Relaxed point defects in ZnSnSbAs (Cc)

Each is one defect in a periodic cell, named by the atoms that it adds and removes. Nearby atoms may have rearranged, and its site needn't be the most stable one. Unless it was free, the lattice is the bulk crystal's, which may come from another functional.

Mn in place of one Zn atom (As12MnSb12Sn12Zn11, charge +1, atomic moments summing to 3.9 μB), relaxed in HSE06:
48
Lattice="-4.2725 -8.5743 6.0635 4.2725 -8.5743 -6.0635 8.5898 -4.2871 6.062" pbc="T T T"
Sb 4.271 -9.59 -4.494
Sn 6.646 -9.559 -3.023
Sn 2.33 -5.291 -3.019
Sb 6.421 -11.885 -1.513
As 2.365 -11.72 -1.523
Sb 2.141 -7.608 -1.487
Sn 0.212 -11.883 -0.037
Sn 8.772 -11.891 -0.004
Zn 4.3 -11.667 0.021
Sn 4.498 -7.594 -0.003
Sn 0.199 -3.295 -0.024
As 8.778 -14.029 1.503
Sb 4.31 -13.837 1.512
As 4.496 -9.725 1.509
Sb 0.012 -9.555 1.529
Sb 8.591 -9.569 1.511
As 0.214 -5.431 1.499
Sb 4.28 -5.273 1.497
As 0.253 -13.953 1.6
Zn 6.443 -18.342 2.997
Sn 6.657 -13.872 3.031
Zn 6.447 -9.78 3.032
Sn 2.37 -9.559 3.032
Zn 2.152 -5.459 3.035
Sn -1.925 -5.266 2.994
Sn 6.629 -5.322 2.999
Zn 2.22 -14.025 3.092
Zn 10.69 -14.043 3.054
As 2.363 -15.998 4.547
As -1.928 -11.704 4.542
As 6.654 -11.728 4.531
Sb -2.101 -7.577 4.537
Sb 6.438 -7.623 4.55
As 2.362 -7.41 4.521
Sb 6.443 -16.197 4.551
Sb 2.157 -11.861 4.58
Sn 0.238 -7.581 6.049
Mn 8.539 -20.188 6.083
Zn 4.311 -15.983 6.075
Sn 4.527 -11.879 6.055
Zn 0.005 -11.673 6.079
Zn 8.583 -11.666 6.065
Zn 4.295 -7.39 6.06
As 4.504 -14.018 7.564
As 0.21 -9.717 7.555
Sb 4.317 -9.56 7.562
Zn 6.445 -14.078 9.07
As 2.325 -11.747 10.554

Mn in place of one Zn atom (As12MnSb12Sn12Zn11, atomic moments summing to 4.5 μB), relaxed in HSE06:
48
Lattice="-4.2725 -8.5743 6.0635 4.2725 -8.5743 -6.0635 8.5898 -4.2871 6.062" pbc="T T T"
Sb 4.293 -9.599 -4.52
Zn 2.136 -9.767 -3.021
Sn 6.641 -9.577 -3.019
Sn 2.34 -5.269 -3.01
Sb 6.415 -11.895 -1.501
As 2.342 -11.714 -1.523
Sb 2.143 -7.603 -1.514
Sn 0.215 -11.865 0.001
Sn 8.771 -11.887 -0.009
Zn 4.277 -11.679 0.018
Sn 4.493 -7.6 -0.013
Zn 0.001 -7.39 0.001
Sn 0.21 -3.311 0
As 8.784 -14.023 1.505
Sb 4.304 -13.848 1.517
As 4.491 -9.729 1.51
Sb 8.598 -9.563 1.51
Sb 0.02 -9.547 1.509
As 0.206 -5.448 1.502
Sb 4.291 -5.28 1.497
As 0.215 -13.951 1.57
Zn 6.431 -18.32 3.005
Sn 6.654 -13.869 3.033
Zn -2.126 -9.762 3.021
Zn 6.449 -9.761 3.029
Sn 2.362 -9.568 3.035
Zn 2.153 -5.47 3.032
Sn -1.918 -5.279 3.03
Sn 6.637 -5.304 3.01
Zn 2.18 -14.026 3.07
As 2.359 -16.001 4.537
As -1.938 -11.696 4.541
As 6.651 -11.714 4.525
Sb -2.096 -7.603 4.531
As 2.367 -7.418 4.53
Sb 6.454 -16.187 4.56
Sb 2.164 -11.875 4.576
Sb 6.452 -7.609 4.556
Sn 0.233 -7.586 6.048
Mn 8.544 -20.211 6.077
Zn 4.305 -15.972 6.069
Sn 4.527 -11.875 6.062
Zn 0.005 -11.677 6.074
Zn 4.304 -7.393 6.066
As 4.508 -14.021 7.564
As 0.208 -9.721 7.558
Sb 4.325 -9.555 7.576
As 2.311 -11.72 10.538

Mn in place of one Zn atom (As12MnSb12Sn12Zn11, charge -1, atomic moments summing to 4 μB), relaxed in HSE06:
48
Lattice="-4.2725 -8.5743 6.0635 4.2725 -8.5743 -6.0635 8.5898 -4.2871 6.062" pbc="T T T"
Sb 4.262 -9.452 -4.506
Zn 2.126 -9.775 -3.015
Sn 6.615 -9.557 -3.031
Sn 2.368 -5.282 -3.009
Sb 6.412 -11.896 -1.518
As 2.333 -11.715 -1.523
Sb 2.136 -7.614 -1.511
Sn 8.767 -11.88 -0.017
Zn 4.274 -11.668 0.009
Sn 4.486 -7.598 -0.015
Sn 0.238 -11.915 0.069
Sn 0.238 -3.253 0.08
As 8.778 -14.024 1.498
Sb 4.293 -13.842 1.507
As 4.489 -9.724 1.514
Sb 8.6 -9.569 1.522
Sb 0.024 -9.527 1.476
As 0.212 -5.475 1.496
Sb 4.281 -5.271 1.493
As 0.247 -14.081 1.573
Zn 6.419 -18.299 3.006
Sn 6.647 -13.878 3.027
Zn -2.104 -9.782 3.008
Zn 6.447 -9.742 3.035
Sn 2.345 -9.557 3.026
Zn 2.141 -5.49 3.034
Sn -1.902 -5.293 3.041
Sn 6.632 -5.313 3.009
Zn 2.186 -14.047 3.082
As -1.942 -11.699 4.534
As 6.64 -11.714 4.514
Sb -2.114 -7.629 4.513
As 2.374 -7.424 4.542
Sb 6.482 -16.179 4.578
As 2.373 -16.007 4.561
Sb 2.154 -11.874 4.562
Sb 6.485 -7.603 4.578
Mn 8.549 -20.199 6.026
Zn 8.583 -11.661 6.04
Sn 0.214 -7.585 6.036
Zn 4.322 -15.985 6.078
Sn 4.514 -11.874 6.056
Zn -0.006 -11.665 6.065
Zn 4.323 -7.403 6.06
As 4.509 -14.021 7.563
As 0.201 -9.712 7.557
Sb 4.329 -9.558 7.584
As 2.306 -11.714 10.518

Mn in place of one Zn atom (As12MnSb12Sn12Zn11, charge +3, atomic moments summing to 3.9 μB), relaxed in HSE06:
48
Lattice="-4.2725 -8.5743 6.0635 4.2725 -8.5743 -6.0635 8.5898 -4.2871 6.062" pbc="T T T"
Sb 4.302 -9.602 -4.502
Sn 6.662 -9.57 -3.03
Sn 2.348 -5.29 -3.038
Sb 6.425 -11.895 -1.491
As 2.363 -11.712 -1.505
Sb 2.138 -7.594 -1.489
Sn 0.206 -11.858 -0.029
Sn 8.789 -11.873 -0.016
Zn 4.294 -11.678 0.023
Sn 4.496 -7.606 -0.022
Zn -0.003 -7.362 0.006
Sn 0.189 -3.318 -0.046
As 8.809 -14.011 1.494
Sb 4.308 -13.836 1.549
As 4.504 -9.727 1.523
Sb 8.597 -9.545 1.513
As 0.197 -5.418 1.538
Sb 4.263 -5.285 1.509
As 0.275 -13.937 1.586
Sb -0.007 -9.524 1.551
Zn 6.456 -18.32 2.985
Sn 6.677 -13.856 3.012
Zn 6.452 -9.794 3.018
Sn 2.357 -9.573 3.028
Zn 2.148 -5.49 3.036
Sn -1.959 -5.255 3.016
Sn 6.627 -5.307 2.972
Zn 2.209 -14.035 3.103
Zn 10.699 -14.036 3.06
Sb 6.45 -16.185 4.541
As -1.926 -11.731 4.55
As 6.666 -11.717 4.534
Sb -2.108 -7.626 4.524
Sb 6.425 -7.609 4.535
As 2.355 -7.427 4.545
As 2.373 -16.016 4.561
Sb 2.149 -11.868 4.599
Zn 4.328 -15.968 6.049
Sn 4.53 -11.882 6.033
Mn 8.512 -20.179 6.094
Zn -0.001 -11.673 6.078
Sn 0.215 -7.583 6.067
Zn 4.292 -7.375 6.056
As 4.503 -14.02 7.546
As 0.225 -9.724 7.571
Sb 4.308 -9.555 7.554
Zn 6.412 -14.135 9.066
As 2.343 -11.729 10.524

Mn in place of one Zn atom (As12MnSb12Sn12Zn11, charge -3, atomic moments summing to 4 μB), relaxed in HSE06:
48
Lattice="-4.2725 -8.5743 6.0635 4.2725 -8.5743 -6.0635 8.5898 -4.2871 6.062" pbc="T T T"
Sb 4.206 -9.456 -4.486
Sn 6.579 -9.566 -3.017
Sn 2.349 -5.285 -3.008
Sb 6.366 -11.912 -1.52
As 2.291 -11.732 -1.496
Sb 2.107 -7.628 -1.505
Sn 8.782 -11.893 -0.07
Zn 4.241 -11.672 0.018
Sn 4.468 -7.593 0.001
Sn 0.176 -11.943 0.073
Sn 0.242 -3.246 0.09
As 8.785 -14.029 1.49
Sb 4.314 -13.836 1.502
As 4.513 -9.738 1.514
Sb 8.617 -9.561 1.484
Sb 0.02 -9.534 1.456
As 0.201 -5.472 1.515
Sb 4.303 -5.254 1.498
As 0.254 -14.079 1.602
Zn 6.405 -18.317 2.988
Zn -2.103 -9.804 2.988
Zn 6.473 -9.739 3.016
Sn 2.359 -9.542 3.029
Zn 2.151 -5.487 3.019
Sn -1.941 -5.3 3.046
Sn 6.657 -5.279 3.031
Zn 10.655 -14.083 3.081
Zn 2.207 -14.042 3.08
Sn 6.655 -13.872 3.051
As -1.924 -11.693 4.545
As 6.648 -11.678 4.515
Sb -2.148 -7.661 4.486
Sb 6.528 -7.621 4.549
As 2.428 -7.399 4.542
Sb 6.448 -16.224 4.556
As 2.362 -15.998 4.569
Sb 2.184 -11.876 4.56
Sn 0.217 -7.586 6.003
Mn 8.588 -20.201 6.052
Zn 4.297 -15.987 6.083
Sn 4.522 -11.866 6.084
Zn 0.016 -11.658 6.064
Zn 8.559 -11.645 6.055
Zn 4.373 -7.38 6.05
As 4.529 -14.045 7.55
As 0.181 -9.718 7.568
Sb 4.318 -9.514 7.565
As 2.415 -11.669 10.518

Mn in place of one Zn atom (As12MnSb12Sn12Zn11, charge -2, atomic moments summing to 3.5 μB), relaxed in HSE06:
48
Lattice="-4.2725 -8.5743 6.0635 4.2725 -8.5743 -6.0635 8.5898 -4.2871 6.062" pbc="T T T"
Sb 4.22 -9.453 -4.493
Sn 6.585 -9.562 -3.023
Sn 2.351 -5.28 -3.009
Sb 6.373 -11.903 -1.518
As 2.309 -11.726 -1.506
Sb 2.121 -7.629 -1.51
Sn 8.772 -11.892 -0.056
Zn 4.249 -11.672 0.023
Sn 4.47 -7.591 0.002
Sn 0.197 -11.927 0.065
Sn 0.241 -3.25 0.078
As 8.784 -14.036 1.488
Sb 4.305 -13.839 1.519
As 4.497 -9.729 1.522
Sb 8.617 -9.564 1.495
Sb 0.032 -9.53 1.467
As 0.209 -5.473 1.5
Sb 4.291 -5.26 1.51
As 0.249 -14.067 1.592
Zn 6.419 -18.311 2.995
Sn 6.658 -13.873 3.036
Zn -2.098 -9.801 2.986
Zn 6.476 -9.743 3.015
Sn 2.35 -9.55 3.032
Zn 2.139 -5.489 3.03
Sn -1.92 -5.292 3.035
Sn 6.649 -5.288 3.022
Zn 10.672 -14.079 3.068
Zn 2.193 -14.04 3.087
As -1.925 -11.69 4.54
As 6.641 -11.694 4.515
Sb -2.125 -7.655 4.48
Sb 6.518 -7.617 4.55
As 2.398 -7.415 4.549
Sb 6.455 -16.207 4.562
As 2.354 -16.004 4.57
Sb 2.173 -11.87 4.571
Mn 8.59 -20.198 6.034
Zn 8.571 -11.653 6.046
Sn 0.209 -7.584 6.024
Zn 4.365 -7.394 6.043
Zn 4.304 -15.988 6.079
Sn 4.522 -11.868 6.076
Zn 0.005 -11.661 6.073
As 4.52 -14.036 7.554
As 0.186 -9.713 7.573
Sb 4.326 -9.529 7.574
As 2.378 -11.686 10.521

Mo in place of one Zn atom (As12MoSb12Sn12Zn11, charge +4), loosely relaxed in r2SCAN+rVV10:
48
Lattice="-4.2725 -8.5743 6.0635 4.2725 -8.5743 -6.0635 8.5898 -4.2871 6.062" pbc="T T T"
Sb 4.307 -9.49 -4.575
Sn 6.705 -9.546 -3
Sn 2.281 -5.271 -2.981
Sb 6.409 -11.929 -1.523
As 2.395 -11.664 -1.528
Sb 2.156 -7.625 -1.474
Mo 0.027 -15.904 0.035
Sn 0.217 -11.808 -0.041
Sn 8.743 -11.842 0.042
Zn 4.293 -11.632 0.025
Sn 4.534 -7.591 0.003
Sn 0.142 -3.375 -0.04
As 8.803 -14.052 1.467
As 0.196 -13.964 1.539
Sb 4.301 -13.792 1.516
As 4.509 -9.725 1.524
Sb 8.549 -9.503 1.543
As 0.217 -5.486 1.521
Sb 4.264 -5.223 1.503
Sb -0.018 -9.493 1.553
Sn 6.653 -5.353 2.936
Zn 6.474 -18.342 3.023
Zn 2.201 -14.087 3.038
Sn 6.666 -13.883 3.012
Zn 6.413 -9.859 3.027
Sn 2.357 -9.569 3.015
Zn 2.145 -5.482 3.01
Sn -1.964 -5.234 3.013
Zn 10.639 -14.041 3.053
Sb 2.116 -11.916 4.522
As 6.67 -11.735 4.543
Sb 6.384 -7.644 4.538
As 2.365 -7.402 4.492
As 6.747 -20.332 4.608
Sb 6.436 -16.221 4.553
As 2.407 -15.976 4.551
As -1.94 -11.671 4.592
Sb -2.109 -7.621 4.611
Sn 4.493 -11.895 6.011
Zn 4.238 -7.382 6.027
Zn 4.303 -15.946 6.085
Zn 0.006 -11.665 6.056
Zn 8.569 -11.675 6.063
Sn 0.322 -7.586 6.109
As 4.54 -14.016 7.547
Sb 4.282 -9.539 7.533
As 0.281 -9.775 7.573
Zn 6.42 -14.123 9.067

Mo in place of one Zn atom (As12MoSb12Sn12Zn11, charge +2, atomic moments summing to 1.7 μB), loosely relaxed in r2SCAN+rVV10:
48
Lattice="-4.2725 -8.5743 6.0635 4.2725 -8.5743 -6.0635 8.5898 -4.2871 6.062" pbc="T T T"
Sb 4.309 -9.578 -4.528
Sn 6.703 -9.561 -2.992
Sn 2.3 -5.292 -2.998
Sb 6.433 -11.925 -1.52
As 2.396 -11.683 -1.545
Sb 2.134 -7.631 -1.479
Sn 0.22 -11.819 -0.076
Mo 0 -15.923 0.026
Zn 4.302 -11.654 0.004
Sn 4.511 -7.586 0.016
Sn 0.191 -3.357 -0.045
Sn 8.754 -11.861 0.068
As 0.222 -13.963 1.523
As 8.78 -14.042 1.51
Sb 4.302 -13.798 1.51
As 4.508 -9.748 1.499
Sb -0.003 -9.513 1.528
Sb 8.551 -9.507 1.541
As 0.219 -5.476 1.531
Sb 4.283 -5.232 1.522
Zn 6.465 -18.297 3.009
Zn 2.207 -14.077 3.047
Zn 10.671 -14.035 3.045
Sn 6.649 -13.842 3.04
Zn 6.407 -9.791 3.04
Sn 2.373 -9.575 3.021
Zn 2.157 -5.494 3.029
Sn 6.659 -5.323 3.012
Sn -1.958 -5.243 2.994
Sb 6.415 -16.186 4.548
As 2.372 -15.979 4.543
Sb 2.127 -11.917 4.534
As 6.647 -11.694 4.54
Sb -2.092 -7.641 4.544
As 2.369 -7.416 4.512
As 6.656 -20.271 4.55
As -1.91 -11.697 4.552
Sb 6.404 -7.638 4.553
Sn 4.499 -11.893 6.037
Zn 4.29 -15.958 6.072
Zn 0.014 -11.678 6.068
Zn 8.56 -11.656 6.058
Sn 0.29 -7.593 6.111
Zn 4.272 -7.367 6.058
Sb 4.291 -9.537 7.539
As 4.511 -14.032 7.557
As 0.251 -9.771 7.568
Zn 6.431 -14.134 9.043

Mo in place of one Zn atom (As12MoSb12Sn12Zn11), loosely relaxed in r2SCAN+rVV10:
48
Lattice="-4.2725 -8.5743 6.0635 4.2725 -8.5743 -6.0635 8.5898 -4.2871 6.062" pbc="T T T"
Sb 4.237 -9.492 -4.526
Sn 6.637 -9.571 -3.018
Sn 2.363 -5.271 -3.032
As 2.387 -11.697 -1.56
Sb 6.426 -11.922 -1.499
Sb 2.109 -7.606 -1.503
Mo 0.009 -15.959 -0.007
Sn 0.244 -11.887 -0.034
Sn 8.774 -11.86 0.039
Zn 4.282 -11.66 0.004
Sn 4.483 -7.582 0.005
Sn 0.224 -3.299 0.016
As 0.272 -14.092 1.477
As 8.776 -14.042 1.508
Sb 4.302 -13.808 1.521
As 4.498 -9.744 1.503
Sb -0.01 -9.525 1.492
As 0.23 -5.465 1.52
Sb 4.283 -5.233 1.525
Sb 8.565 -9.525 1.552
Zn 6.444 -18.29 3.005
Sn 6.653 -13.841 3.045
Zn 6.411 -9.761 3.042
Sn 2.35 -9.569 3.019
Zn 2.151 -5.494 3.039
Sn -1.923 -5.293 3.014
Sn 6.654 -5.271 3.039
Zn 2.196 -14.085 3.051
Zn 10.665 -14.04 3.059
Sb 2.131 -11.92 4.536
As -1.91 -11.7 4.539
As 6.642 -11.681 4.54
Sb -2.138 -7.676 4.549
As 2.39 -7.418 4.526
As 6.679 -20.213 4.552
Sb 6.434 -16.181 4.557
As 2.363 -15.992 4.55
Sb 6.45 -7.616 4.557
Zn 4.289 -15.982 6.067
Sn 4.498 -11.891 6.055
Zn 0.008 -11.664 6.07
Zn 8.565 -11.641 6.066
Sn 0.254 -7.594 6.07
Zn 4.312 -7.381 6.053
As 4.502 -14.048 7.558
As 0.232 -9.749 7.575
Sb 4.305 -9.533 7.562
Zn 6.448 -14.124 9.043

Mo in place of one Zn atom (As12MoSb12Sn12Zn11, charge -2, atomic moments summing to 1.3 μB), loosely relaxed in r2SCAN+rVV10:
48
Lattice="-4.2725 -8.5743 6.0635 4.2725 -8.5743 -6.0635 8.5898 -4.2871 6.062" pbc="T T T"
Sb 4.126 -9.371 -4.494
Sn 6.556 -9.572 -3.034
Sn 2.486 -5.273 -3.026
Sb 6.355 -11.926 -1.491
As 2.354 -11.732 -1.545
Sb 2.084 -7.615 -1.502
Sn 0.256 -11.992 0.031
Sn 8.753 -11.873 -0.023
Zn 4.239 -11.668 0.024
Sn 4.452 -7.582 0.007
Sn 0.221 -3.219 0.095
As 0.414 -14.25 1.481
As 8.795 -14.038 1.497
Sb 4.303 -13.827 1.542
As 4.511 -9.742 1.515
Sb 0.017 -9.54 1.453
As 0.253 -5.454 1.49
Sb 4.278 -5.218 1.511
Sb 8.649 -9.565 1.559
Zn 6.416 -18.264 2.952
Sn 6.672 -13.862 3.039
Zn -2.088 -9.845 2.973
Zn 6.47 -9.741 3.02
Sn 2.356 -9.545 3.026
Zn 2.152 -5.477 3.034
Sn -1.89 -5.334 3.035
Sn 6.668 -5.249 3.02
Zn 2.234 -14.071 3.122
Zn 10.631 -14.066 3.109
As 6.629 -20.181 4.484
As -1.96 -11.68 4.549
As 6.637 -11.678 4.522
Sb -2.175 -7.728 4.523
As 2.414 -7.396 4.533
Sb 6.448 -16.199 4.572
As 2.359 -16.011 4.591
Sb 2.11 -11.882 4.57
Sb 6.487 -7.599 4.551
Mo 8.559 -20.255 5.974
Sn 0.218 -7.578 6.017
Zn 4.345 -7.382 6.046
Zn 4.298 -16.008 6.089
Sn 4.498 -11.879 6.057
Zn -0.049 -11.618 6.072
Zn 8.55 -11.628 6.064
As 4.539 -14.047 7.547
As 0.186 -9.7 7.568
Sb 4.326 -9.524 7.569

Mo in place of one Zn atom (As12MoSb12Sn12Zn11, charge -4), loosely relaxed in r2SCAN+rVV10:
48
Lattice="-4.2725 -8.5743 6.0635 4.2725 -8.5743 -6.0635 8.5898 -4.2871 6.062" pbc="T T T"
Sb 4.058 -9.094 -4.576
Sn 6.448 -9.542 -3.062
Sn 2.322 -5.338 -2.83
As 2.439 -11.707 -1.67
Sb 6.346 -11.918 -1.527
Sb 2.05 -7.742 -1.405
Sn 8.849 -11.831 -0.127
Zn 4.223 -11.618 0.023
Sn 4.458 -7.594 0.042
Mo 0.167 -15.536 0.086
Zn -0.089 -7.653 0.16
Sn 0.267 -3.139 0.184
Sb 0.006 -10.013 1.244
As 0.356 -5.562 1.33
As 8.731 -13.994 1.447
Sb 4.235 -13.798 1.531
As 4.481 -9.738 1.581
Sb 8.618 -9.587 1.592
Sb 4.287 -5.236 1.555
As 0.288 -13.855 1.913
Zn -2.017 -9.816 2.896
Sn 2.205 -9.586 2.946
Sn -1.716 -5.32 2.916
Zn 6.331 -18.129 2.967
Zn 10.624 -14.057 2.995
Sn 6.623 -13.753 3.016
Zn 2.113 -5.523 3.035
Zn 6.448 -9.679 3.085
Sn 6.647 -5.063 3.135
Zn 2.292 -14.108 3.271
Sb -2.186 -7.672 4.46
As 2.388 -7.457 4.527
As 6.929 -19.896 4.603
Sb 6.4 -16.047 4.579
Sb 2.158 -11.861 4.629
As -1.977 -11.628 4.551
As 6.655 -11.625 4.574
Sb 6.546 -7.503 4.569
As 2.406 -16.075 4.678
Sn 8.883 -17.132 5.487
Sn 0.187 -7.58 6.013
Zn 4.363 -7.399 6.026
Sn 4.514 -11.834 6.125
Zn -0.056 -11.67 6.069
Zn 4.323 -15.981 6.211
As 4.491 -13.996 7.621
As 0.12 -9.723 7.57
Sb 4.353 -9.479 7.627

Mo in place of one Zn atom (As12MoSb12Sn12Zn11, charge -3, atomic moments summing to 0.7 μB), loosely relaxed in r2SCAN+rVV10:
48
Lattice="-4.2725 -8.5743 6.0635 4.2725 -8.5743 -6.0635 8.5898 -4.2871 6.062" pbc="T T T"
Sb 4.094 -9.267 -4.544
Sn 6.506 -9.524 -3.033
Sn 2.358 -5.293 -2.891
As 2.386 -11.745 -1.559
Sb 6.371 -11.887 -1.48
Sb 2.061 -7.68 -1.438
Sn 8.846 -11.844 -0.061
Mo 0.105 -15.682 0.047
Sn 4.447 -7.583 0.042
Zn 4.235 -11.628 0.065
Sn 0.262 -3.169 0.085
Zn -0.055 -7.55 0.155
Sb 0.037 -9.909 1.241
As 0.365 -5.487 1.382
As 8.761 -14.01 1.495
Sb 4.288 -5.217 1.54
Sb 4.282 -13.8 1.563
As 4.472 -9.719 1.584
Sb 8.606 -9.571 1.596
As 0.311 -13.91 1.805
Zn -1.996 -9.776 2.867
Sn -1.728 -5.287 2.931
Zn 6.316 -18.137 2.971
Sn 2.205 -9.525 2.953
Zn 10.638 -14.092 3.078
Sn 6.653 -13.77 3.058
Zn 6.433 -9.707 3.081
Zn 2.152 -5.468 3.066
Sn 6.643 -5.128 3.097
Zn 2.276 -14.057 3.234
As 6.844 -19.993 4.545
As -1.941 -11.602 4.519
Sb -2.171 -7.655 4.466
As 2.399 -7.412 4.541
Sb 6.384 -16.071 4.607
Sb 2.152 -11.82 4.599
As 6.656 -11.626 4.593
Sb 6.499 -7.533 4.569
As 2.374 -16.02 4.656
Sn 8.812 -17.296 5.405
Sn 0.202 -7.558 6.02
Sn 4.499 -11.839 6.111
Zn -0.039 -11.653 6.058
Zn 4.342 -7.397 6.066
Zn 4.277 -15.982 6.193
As 4.498 -14.003 7.61
As 0.129 -9.709 7.553
Sb 4.345 -9.495 7.638

Mo in place of one Zn atom (As12MoSb12Sn12Zn11, charge -1, atomic moments summing to 0.7 μB), loosely relaxed in r2SCAN+rVV10:
48
Lattice="-4.2725 -8.5743 6.0635 4.2725 -8.5743 -6.0635 8.5898 -4.2871 6.062" pbc="T T T"
Sb 4.214 -9.419 -4.511
Sn 6.611 -9.568 -3.021
Sn 2.403 -5.286 -3.03
Sb 6.43 -11.917 -1.491
As 2.376 -11.712 -1.546
Sb 2.094 -7.622 -1.5
Sn 0.261 -11.942 0.027
Sn 8.801 -11.867 0.012
Zn 4.279 -11.665 0.007
Sn 4.47 -7.585 -0.002
Sn 0.24 -3.257 0.05
As 0.355 -14.168 1.545
As 8.786 -14.04 1.509
Sb 4.302 -13.819 1.525
As 4.494 -9.74 1.506
Sb -0.013 -9.526 1.494
As 0.231 -5.455 1.521
Sb 4.262 -5.236 1.512
Sb 8.59 -9.544 1.557
Zn 6.42 -18.258 2.961
Sn 6.66 -13.844 3.041
Zn 6.421 -9.752 3.034
Sn 2.348 -9.548 3.027
Zn 2.145 -5.486 3.048
Sn -1.921 -5.32 3.037
Sn 6.647 -5.271 3.007
Zn 2.243 -14.064 3.119
Zn 10.664 -14.062 3.073
As -1.916 -11.697 4.536
As 6.649 -11.676 4.537
As 2.402 -7.404 4.54
Sb 6.46 -16.184 4.566
As 2.372 -16.004 4.578
Sb 2.136 -11.885 4.567
Sb -2.229 -7.697 4.58
Sb 6.48 -7.603 4.554
Mo 8.512 -20.213 6.048
Sn 0.212 -7.581 6.022
Zn 4.311 -15.996 6.078
Sn 4.51 -11.88 6.064
Zn -0.006 -11.65 6.076
Zn 8.571 -11.632 6.076
Zn 4.34 -7.378 6.051
As 4.519 -14.049 7.555
As 0.201 -9.715 7.556
Sb 4.316 -9.522 7.562
Zn 6.459 -14.108 9.062
As 2.386 -11.624 10.522

Mo in place of one Zn atom (As12MoSb12Sn12Zn11, charge +1, atomic moments summing to 0.9 μB), loosely relaxed in r2SCAN+rVV10:
48
Lattice="-4.2725 -8.5743 6.0635 4.2725 -8.5743 -6.0635 8.5898 -4.2871 6.062" pbc="T T T"
Sb 4.272 -9.506 -4.507
Sn 6.678 -9.563 -2.997
Sn 2.314 -5.316 -2.998
Sb 6.416 -11.928 -1.518
As 2.381 -11.705 -1.539
Sb 2.126 -7.65 -1.472
Mo 0.017 -15.952 -0.002
Sn 0.229 -11.889 -0.022
Sn 8.756 -11.88 0.046
Zn 4.289 -11.661 0.005
Sn 4.506 -7.594 0.025
Sn 0.226 -3.323 0.018
As 0.235 -14.077 1.527
As 8.763 -14.052 1.516
Sb 4.305 -13.812 1.513
As 4.505 -9.757 1.51
Sb -0.005 -9.533 1.51
As 0.221 -5.495 1.53
Sb 4.287 -5.24 1.535
Sb 8.553 -9.536 1.55
Zn 6.44 -18.292 3.026
Sn 2.36 -9.579 3.024
Zn 2.151 -5.51 3.037
Sn -1.943 -5.275 3.009
Sn 6.659 -5.316 3.041
Zn 2.21 -14.087 3.053
Zn 10.658 -14.063 3.052
Sn 6.644 -13.85 3.055
Zn 6.405 -9.772 3.054
Sb 2.134 -11.925 4.539
As -1.906 -11.722 4.546
As 6.641 -11.691 4.545
Sb -2.104 -7.674 4.535
As 2.392 -7.428 4.524
As 6.67 -20.256 4.557
Sb 6.426 -16.188 4.571
As 2.376 -15.99 4.56
Sb 6.44 -7.635 4.583
Zn 4.295 -15.979 6.088
Sn 4.499 -11.9 6.056
Zn 0.015 -11.684 6.071
Zn 8.557 -11.667 6.064
Sn 0.277 -7.602 6.084
Zn 4.294 -7.387 6.067
As 4.507 -14.048 7.57
As 0.24 -9.769 7.572
Sb 4.288 -9.545 7.565
Zn 6.448 -14.156 9.045

Mo in place of one Zn atom (As12MoSb12Sn12Zn11, charge +3, atomic moments summing to 1.1 μB), loosely relaxed in r2SCAN+rVV10:
48
Lattice="-4.2725 -8.5743 6.0635 4.2725 -8.5743 -6.0635 8.5898 -4.2871 6.062" pbc="T T T"
Sb 4.289 -9.573 -4.537
Sn 6.693 -9.551 -3.016
Sn 2.288 -5.295 -2.992
Sb 6.422 -11.915 -1.526
As 2.385 -11.693 -1.538
Sb 2.123 -7.633 -1.478
Sn 0.206 -11.823 -0.078
Mo 0.016 -15.921 0.022
Zn 4.295 -11.65 -0.003
Sn 4.514 -7.598 -0.016
Sn 0.189 -3.356 -0.046
Sn 8.739 -11.866 0.061
As 8.774 -14.057 1.498
As 0.194 -13.961 1.517
Sb 4.286 -13.804 1.518
As 4.514 -9.744 1.51
Sb -0.026 -9.517 1.518
Sb 8.54 -9.505 1.546
As 0.211 -5.471 1.526
Sb 4.269 -5.238 1.519
Zn 6.465 -18.315 3.012
Zn 2.18 -14.076 3.034
Zn 10.658 -14.05 3.047
Sn 6.641 -13.851 3.024
Zn 6.407 -9.81 3.04
Sn 2.352 -9.581 2.994
Zn 2.144 -5.497 3.014
Sn 6.652 -5.337 2.976
Sn -1.967 -5.245 2.986
Sb 6.409 -16.2 4.54
As 2.397 -15.978 4.542
Sb 2.114 -11.918 4.529
As 6.65 -11.707 4.536
Sb -2.089 -7.64 4.54
As 2.368 -7.421 4.498
As 6.674 -20.299 4.579
As -1.916 -11.7 4.555
Sb 6.396 -7.634 4.556
Sn 4.492 -11.897 6.016
Zn 4.255 -7.377 6.041
Zn 4.306 -15.956 6.08
Zn 0.009 -11.673 6.06
Zn 8.554 -11.662 6.062
Sn 0.29 -7.594 6.094
As 4.516 -14.025 7.549
Sb 4.276 -9.55 7.527
As 0.257 -9.775 7.57
Zn 6.425 -14.142 9.046
